Crystal record: Ca4TeSe3 (R-3m)

Ca4TeSe3 was derived from Ba4SSe3 (R-3m; itself a constructed crystal) by replacing S by Te, then replacing Ba by Ca.

How was it computed?
Our DFT code relaxed the cell in r2SCAN, with our DFT code's soft PAW datasets, plane waves to 500 eV, Gaussian smearing of 0.02 eV. That geometry also served for the hybrid HSE06 (VASP). A copy was also relaxed with PBEsol (our DFT code).

Computing times, on virtual CPUs of a shared AMD EPYC server
Method | k-points | One run
r2SCAN (our DFT code) | 7×7×7 | 77 s on 1 CPU
PBEsol (our DFT code) | 7×7×7 | 51 s on 1 CPU
TASK (VASP) | 7×7×7 | not given
HSE06 (VASP) | 4×4×4 | not given
RS-DDH (our DFT code) | 4×4×4 | 82 s on 2 CPUs
One run is the wall time to compute the 8-atom cell from scratch, at fixed geometry with those k-points, plus any analysis of its bands, orbitals and charges, which differs between methods. One run of RS-DDH (our DFT code) leaves out the run for its permittivity.

Spin-orbit coupling is left out of the properties listed below, though the crystal holds Te.

Where are the atoms?
The crystal is trigonal (R-3m). Its primitive cell in JSON:
{"lattice_angstrom": [[2.1358, 3.6993, 0.0], [-2.1358, 3.6993, 0.0], [0.0, -2.4662, 13.9883]], "species": ["Te", "Se", "Se", "Se", "Ca", "Ca", "Ca", "Ca"], "fractional": [[0.5, 0.5, 0.5], [0.0, 0.0, 0.0], [0.2527, 0.2527, 0.7581], [0.7473, 0.7473, 0.2419], [0.1208, 0.1208, 0.3625], [0.8792, 0.8792, 0.6375], [0.3736, 0.3736, 0.1209], [0.6264, 0.6264, 0.8791]]}

What does the calculation predict?
Property | r2SCAN | HSE06 | PBEsol
Band gap (eV) | 1.90 | 2.32 | 1.32
Formation energy (eV/atom) | −2.210 | n/a | −1.940
Volume per atom (Å³) | 27.63 | n/a | 26.66
Mean static permittivity | 11.4 | n/a | 12.3
Bulk modulus (GPa) | n/a | n/a | 49

In r2SCAN the gap is indirect; the valence edge is mainly Te p; the conduction edge is mainly Ca d.

What is known of its stability?
At 0 K, r2SCAN finds no imaginary vibration at the zone centre.